Relaxed point defects in RuSi2 (Cmce)

Each is one defect in a periodic cell, named by the atoms that it adds and removes. Nearby atoms may have rearranged, and its site needn't be the most stable one. Unless it was free, the lattice is the bulk crystal's, which may come from another functional.

One Ru vacancy (Ru23Si48, charge -4), loosely relaxed in r2SCAN:
71
Lattice="10.1359 0 0 5.0679 -4.0356 -8.1723 0 8.0712 -8.1723" pbc="T T T"
Si 8.811 4.369 -14.553
Si 11.441 4.423 -14.478
Si 6.443 4.446 -14.295
Si 13.931 4.443 -14.079
Ru 10.176 2.476 -13.707
Si 6.356 2.252 -12.706
Si 13.898 2.257 -12.697
Ru 7.975 4.028 -12.217
Ru 12.312 4.045 -12.213
Si 8.842 1.793 -11.796
Si 11.435 1.81 -11.767
Si 6.358 5.817 -11.839
Si 3.784 5.856 -11.823
Ru 5.054 1.543 -10.749
Ru 10.134 5.571 -10.73
Si 8.849 -0.422 -10.415
Si 11.422 -0.408 -10.43
Si 3.771 3.662 -10.389
Si 6.34 3.673 -10.43
Si 6.335 -0.403 -10.024
Si 13.906 -0.404 -10.019
Si 8.858 3.638 -9.997
Si 11.416 3.672 -9.957
Ru 10.142 1.524 -9.657
Ru 5.053 5.637 -9.654
Si 8.806 -2.347 -8.623
Si 11.433 -2.25 -8.63
Si 3.765 1.801 -8.631
Si 6.355 1.799 -8.64
Si 8.889 5.837 -8.602
Si 1.469 6.048 -8.474
Ru 13.034 -4.033 -8.173
Ru 7.931 0.034 -8.207
Ru 12.312 -0.007 -8.171
Ru 7.234 4.03 -8.177
Ru 2.882 3.987 -8.15
Si 6.483 -1.981 -7.857
Si 13.953 -1.805 -7.748
Si 8.825 2.227 -7.731
Si 11.428 2.23 -7.707
Si 3.737 6.348 -7.703
Si 6.372 6.282 -7.708
Ru 10.129 -1.584 -6.679
Ru 5.073 2.503 -6.686
Ru 10.089 6.536 -6.624
Si 6.346 0.372 -6.38
Si 3.785 0.388 -6.342
Si 1.265 4.445 -6.335
Si 8.842 4.435 -6.337
Si 8.836 0.372 -5.954
Si 11.408 0.374 -5.93
Si 3.782 4.444 -5.92
Si 6.354 4.442 -5.93
Ru 5.063 -1.545 -5.599
Ru 10.128 2.485 -5.598
Si 3.775 2.241 -4.555
Si 6.367 2.218 -4.569
Si 8.853 -1.826 -4.528
Si 11.418 -1.786 -4.493
Ru 2.886 0.014 -4.122
Ru 7.246 -0.022 -4.116
Ru 2.176 4.028 -4.083
Ru 7.947 4.038 -4.095
Si 8.827 1.778 -3.665
Si 1.276 1.779 -3.635
Ru 5.1 1.558 -2.63
Si 8.858 -0.417 -2.254
Si 1.35 -0.393 -2.085
Si 6.365 -0.388 -1.863
Si 3.717 -0.331 -1.785
Ru 10.082 1.538 -1.562

One Ru vacancy (Ru23Si48, charge -3, atomic moments summing to 0.7 μB), relaxed in r2SCAN:
71
Lattice="10.1359 0 0 5.0679 -4.0356 -8.1723 0 8.0712 -8.1723" pbc="T T T"
Si 8.817 4.376 -14.566
Si 11.439 4.434 -14.475
Si 6.415 4.441 -14.269
Si 13.929 4.444 -14.081
Ru 10.198 2.472 -13.687
Si 6.347 2.249 -12.717
Si 13.895 2.254 -12.705
Ru 7.956 4.028 -12.258
Ru 12.313 4.045 -12.212
Si 8.844 1.795 -11.796
Si 11.447 1.804 -11.755
Si 6.35 5.814 -11.837
Si 3.776 5.854 -11.799
Ru 10.102 5.558 -10.762
Ru 5.053 1.542 -10.749
Si 8.861 -0.427 -10.427
Si 11.435 -0.404 -10.432
Si 3.77 3.661 -10.397
Si 6.337 3.653 -10.432
Si 6.337 -0.414 -10.023
Si 13.912 -0.407 -10.009
Si 8.842 3.624 -10.013
Si 11.405 3.679 -9.964
Ru 15.158 -2.494 -9.712
Ru 10.137 1.522 -9.647
Ru 5.056 5.618 -9.646
Si 8.874 -2.315 -8.676
Si 11.456 -2.241 -8.637
Si 3.754 1.825 -8.625
Si 6.355 1.778 -8.635
Si 8.875 5.828 -8.62
Si 1.392 6.027 -8.562
Ru 13.034 -4.034 -8.172
Ru 7.947 -0.032 -8.199
Ru 12.312 0.014 -8.169
Ru 7.234 4.015 -8.182
Ru 2.883 4.08 -8.15
Si 6.459 -2.003 -7.802
Si 13.947 -1.794 -7.731
Si 8.823 2.213 -7.722
Si 11.432 2.255 -7.709
Si 3.816 6.35 -7.659
Si 6.395 6.276 -7.7
Ru 10.116 -1.577 -6.695
Ru 5.067 2.51 -6.692
Ru 10.092 6.525 -6.649
Si 6.337 0.361 -6.38
Si 3.776 0.401 -6.33
Si 8.845 4.432 -6.343
Si 1.269 4.457 -6.325
Si 8.836 0.375 -5.941
Si 11.408 0.384 -5.928
Si 6.366 4.439 -5.925
Si 3.794 4.456 -5.906
Ru 5.035 -1.535 -5.577
Ru 10.128 2.488 -5.595
Si 8.84 -1.822 -4.552
Si 3.777 2.24 -4.553
Si 6.38 2.221 -4.582
Si 11.41 -1.784 -4.497
Ru 2.871 0.013 -4.088
Ru 7.244 -0.023 -4.119
Ru 2.174 4.03 -4.081
Ru 7.963 4.037 -4.095
Si 8.828 1.778 -3.652
Si 1.274 1.783 -3.622
Ru 5.122 1.561 -2.645
Si 8.855 -0.42 -2.257
Si 1.333 -0.401 -2.095
Si 6.365 -0.396 -1.865
Si 3.733 -0.339 -1.771

One Ru vacancy (Ru23Si48, charge -5, atomic moments summing to 0.7 μB), loosely relaxed in r2SCAN:
71
Lattice="10.1359 0 0 5.0679 -4.0356 -8.1723 0 8.0712 -8.1723" pbc="T T T"
Si 8.821 4.409 -14.567
Si 11.444 4.446 -14.477
Si 6.423 4.462 -14.277
Si 13.927 4.453 -14.074
Ru 10.171 2.483 -13.714
Si 6.354 2.25 -12.717
Si 13.891 2.256 -12.699
Ru 7.968 4.018 -12.245
Ru 12.303 4.034 -12.211
Si 8.838 1.789 -11.799
Si 11.431 1.808 -11.768
Si 6.359 5.808 -11.845
Si 3.772 5.856 -11.796
Ru 5.053 1.535 -10.755
Ru 10.098 5.562 -10.765
Si 8.85 -0.436 -10.41
Si 11.426 -0.412 -10.429
Si 6.345 3.649 -10.436
Si 3.766 3.651 -10.394
Si 6.338 -0.412 -10.019
Si 13.907 -0.412 -10.014
Si 8.849 3.624 -10.01
Si 11.406 3.684 -9.957
Ru 10.139 1.52 -9.659
Ru 5.074 5.593 -9.664
Si 8.83 -2.344 -8.604
Si 11.446 -2.244 -8.623
Si 3.762 1.809 -8.631
Si 6.358 1.791 -8.638
Si 8.886 5.83 -8.611
Si 1.465 6.057 -8.478
Ru 13.043 -4.033 -8.171
Ru 7.937 0.02 -8.199
Ru 12.315 0.006 -8.176
Ru 2.882 4.006 -8.152
Ru 7.237 4.016 -8.175
Si 6.499 -2.01 -7.856
Si 13.956 -1.799 -7.735
Si 8.824 2.221 -7.728
Si 11.43 2.239 -7.71
Si 6.383 6.28 -7.718
Si 3.755 6.371 -7.724
Ru 10.149 -1.54 -6.675
Ru 5.07 2.509 -6.688
Ru 10.082 6.536 -6.625
Si 6.341 0.363 -6.383
Si 3.784 0.402 -6.337
Si 8.838 4.437 -6.34
Si 1.268 4.452 -6.336
Si 8.834 0.385 -5.944
Si 11.419 0.396 -5.924
Si 6.355 4.45 -5.931
Si 3.781 4.463 -5.927
Ru 5.035 -1.533 -5.571
Ru 10.127 2.494 -5.593
Si 8.845 -1.822 -4.555
Si 3.777 2.246 -4.553
Si 6.367 2.217 -4.572
Si 11.425 -1.778 -4.487
Ru 2.89 0.024 -4.106
Ru 7.235 -0.022 -4.118
Ru 2.175 4.026 -4.083
Ru 7.952 4.034 -4.093
Si 8.824 1.772 -3.658
Si 1.281 1.775 -3.627
Ru 5.101 1.555 -2.623
Si 8.856 -0.429 -2.259
Si 1.343 -0.419 -2.088
Si 6.366 -0.406 -1.861
Si 3.726 -0.359 -1.767
Ru 10.083 1.531 -1.556

One interstitial Ru atom (Ru25Si48, charge +4), loosely relaxed in r2SCAN:
73
Lattice="10.1359 0 0 5.0679 -4.0356 -8.1723 0 8.0712 -8.1723" pbc="T T T"
Ru 5.057 4.383 -15.635
Si 8.906 4.49 -14.512
Si 11.366 4.488 -14.513
Si 6.527 4.409 -13.941
Si 13.749 4.376 -13.915
Ru 10.128 2.525 -13.742
Si 6.432 2.223 -12.584
Si 13.832 2.238 -12.587
Ru 8.021 4.041 -12.232
Ru 12.241 4.042 -12.211
Si 8.87 1.798 -11.796
Si 11.4 1.788 -11.785
Si 3.772 5.846 -11.806
Si 6.366 5.836 -11.797
Ru 5.065 1.535 -10.742
Ru 10.138 5.571 -10.744
Si 11.421 -0.416 -10.456
Si 8.866 -0.422 -10.448
Si 3.766 3.629 -10.409
Si 6.364 3.638 -10.426
Si 6.353 -0.384 -10.036
Si 13.921 -0.389 -10.029
Si 8.863 3.617 -9.984
Si 11.406 3.625 -9.977
Ru 10.132 1.504 -9.67
Ru 5.063 5.532 -9.713
Si 8.918 -2.198 -8.675
Si 11.354 -2.212 -8.677
Si 3.76 1.806 -8.632
Si 6.367 1.815 -8.643
Si 1.277 5.875 -8.611
Si 8.853 5.855 -8.634
Ru 7.976 0.025 -8.196
Ru 12.296 -0.003 -8.195
Ru 2.906 4.052 -8.18
Ru 7.227 4.053 -8.183
Si 13.843 -1.728 -7.763
Si 6.447 -1.72 -7.739
Si 8.851 2.234 -7.74
Si 11.434 2.228 -7.735
Si 3.814 6.281 -7.74
Si 6.299 6.273 -7.72
Ru 10.143 -1.473 -6.678
Ru 5.066 2.526 -6.707
Si 3.789 0.421 -6.363
Si 6.352 0.433 -6.359
Si 1.39 4.333 -6.367
Si 8.746 4.306 -6.366
Ru 10.128 6.211 -6.398
Si 8.845 0.413 -5.923
Si 11.432 0.421 -5.937
Si 3.807 4.47 -5.918
Si 6.328 4.474 -5.927
Ru 5.069 -1.576 -5.655
Ru 10.137 2.507 -5.607
Si 3.789 2.243 -4.585
Si 6.352 2.237 -4.577
Si 8.865 -1.772 -4.543
Si 11.415 -1.779 -4.538
Ru 2.907 -0.001 -4.128
Ru 7.245 -0.001 -4.116
Ru 2.199 4.027 -4.083
Ru 7.937 4.033 -4.099
Si 1.307 1.795 -3.665
Si 8.855 1.811 -3.66
Ru 5.072 1.543 -2.652
Si 1.304 -0.414 -2.283
Si 8.844 -0.413 -2.262
Si 3.827 -0.411 -1.884
Si 6.31 -0.412 -1.886
Ru 0.024 1.567 -1.585
Ru 2.362 0.048 -0.059
Ru 7.759 0.01 -0.044

One interstitial Ru atom (Ru25Si48, charge +3, atomic moments summing to 0.8 μB), loosely relaxed in r2SCAN:
73
Lattice="10.1359 0 0 5.0679 -4.0356 -8.1723 0 8.0712 -8.1723" pbc="T T T"
Si 8.904 4.482 -14.504
Si 11.366 4.479 -14.505
Si 6.521 4.361 -13.944
Si 13.755 4.356 -13.92
Ru 10.128 2.519 -13.737
Si 6.442 2.228 -12.6
Si 13.834 2.229 -12.619
Ru 12.24 4.038 -12.208
Ru 8.029 4.051 -12.221
Si 8.867 1.8 -11.793
Si 11.403 1.788 -11.782
Si 3.768 5.839 -11.81
Si 6.367 5.836 -11.803
Ru 5.067 1.533 -10.762
Ru 10.139 5.576 -10.73
Si 11.417 -0.41 -10.453
Si 8.866 -0.418 -10.442
Si 3.768 3.622 -10.417
Si 6.364 3.634 -10.431
Si 6.355 -0.386 -10.043
Si 13.913 -0.388 -10.038
Si 8.861 3.629 -9.976
Si 11.409 3.63 -9.973
Ru 10.13 1.512 -9.668
Ru 5.063 5.528 -9.713
Si 8.91 -2.204 -8.669
Si 11.358 -2.213 -8.671
Si 3.767 1.8 -8.638
Si 6.367 1.809 -8.643
Si 8.847 5.845 -8.602
Si 1.297 5.856 -8.594
Ru 7.982 0.031 -8.197
Ru 12.289 0.007 -8.194
Ru 2.918 4.036 -8.181
Ru 7.217 4.042 -8.186
Si 6.478 -1.719 -7.758
Si 13.804 -1.722 -7.771
Si 8.844 2.245 -7.739
Si 11.432 2.236 -7.733
Si 3.814 6.269 -7.733
Si 6.304 6.265 -7.72
Ru 5.058 -3.586 -7.469
Ru 10.142 -1.476 -6.674
Ru 5.066 2.514 -6.707
Ru 10.14 6.238 -6.453
Si 3.789 0.416 -6.357
Si 6.35 0.421 -6.357
Si 1.391 4.349 -6.372
Si 8.749 4.333 -6.367
Si 8.843 0.417 -5.925
Si 11.429 0.424 -5.935
Si 3.809 4.46 -5.92
Si 6.326 4.465 -5.932
Ru 5.063 -1.561 -5.63
Ru 10.132 2.516 -5.612
Si 3.787 2.241 -4.581
Si 6.351 2.233 -4.579
Si 8.866 -1.77 -4.535
Si 11.418 -1.778 -4.53
Ru 2.904 0.001 -4.122
Ru 7.248 -0.001 -4.114
Ru 2.201 4.029 -4.086
Ru 7.931 4.032 -4.101
Si 1.306 1.798 -3.67
Si 8.848 1.812 -3.664
Ru 5.073 1.54 -2.644
Si 1.304 -0.408 -2.27
Si 8.844 -0.411 -2.249
Si 3.826 -0.418 -1.881
Si 6.313 -0.418 -1.883
Ru 0.017 1.578 -1.611
Ru 2.363 0.023 -0.052
Ru 7.763 0.002 -0.036

One interstitial Si atom (Ru24Si49, charge +3, atomic moments summing to 0.8 μB), loosely relaxed in r2SCAN:
73
Lattice="10.1359 0 0 5.0679 -4.0356 -8.1723 0 8.0712 -8.1723" pbc="T T T"
Ru 12.895 3.986 -16.248
Si 8.858 4.466 -14.471
Si 11.356 4.468 -14.442
Si 6.377 4.492 -14.004
Si 13.867 4.486 -13.983
Ru 10.112 2.525 -13.704
Si 6.377 2.254 -12.667
Si 13.885 2.251 -12.665
Ru 7.262 0.027 -12.247
Ru 13.027 0.021 -12.245
Ru 7.96 4.064 -12.231
Ru 12.298 4.052 -12.214
Si 8.847 1.807 -11.772
Si 11.421 1.799 -11.769
Si 3.776 5.847 -11.763
Si 6.359 5.851 -11.753
Ru 5.071 1.55 -10.752
Ru 10.144 5.598 -10.735
Si 8.869 -0.398 -10.406
Si 11.429 -0.402 -10.412
Si 3.78 3.632 -10.39
Si 6.352 3.64 -10.403
Si 13.929 -0.368 -10
Si 6.413 -0.322 -10.008
Si 8.854 3.607 -9.995
Si 11.416 3.616 -9.988
Ru 5.183 -2.415 -9.742
Ru 10.142 1.527 -9.638
Ru 5.057 5.559 -9.643
Si 8.791 5.789 -8.655
Si 8.867 -2.203 -8.626
Si 11.399 -2.222 -8.6
Si 3.777 1.817 -8.615
Si 6.366 1.818 -8.611
Si 1.318 5.791 -8.639
Ru 7.277 -4.017 -8.157
Si 15.13 -3.97 -8.192
Ru 12.32 0.009 -8.164
Ru 7.24 4.046 -8.155
Ru 2.89 4.055 -8.154
Ru 7.979 0.027 -8.144
Si 6.404 -1.7 -7.671
Si 13.885 -1.739 -7.712
Si 11.439 2.246 -7.694
Si 8.851 2.255 -7.693
Si 6.286 6.238 -7.652
Si 3.784 6.273 -7.679
Ru 10.118 -1.496 -6.654
Ru 5.072 2.534 -6.666
Ru 10.12 6.542 -6.628
Si 3.794 0.446 -6.326
Si 6.359 0.462 -6.305
Si 1.3 4.442 -6.317
Si 8.831 4.427 -6.311
Si 8.854 0.435 -5.892
Si 11.428 0.426 -5.922
Si 3.784 4.459 -5.895
Si 6.346 4.459 -5.893
Ru 5.07 -1.52 -5.574
Ru 10.143 2.532 -5.57
Si 8.836 -1.77 -4.537
Si 11.427 -1.776 -4.544
Si 3.793 2.263 -4.535
Si 6.362 2.263 -4.515
Ru 2.921 0.008 -4.098
Ru 7.233 0.014 -4.056
Si 1.359 1.827 -3.675
Si 8.849 1.822 -3.647
Ru 5.073 1.532 -2.579
Si 1.337 -0.397 -2.335
Si 8.809 -0.388 -2.273
Si 3.807 -0.404 -1.833
Si 6.326 -0.409 -1.81
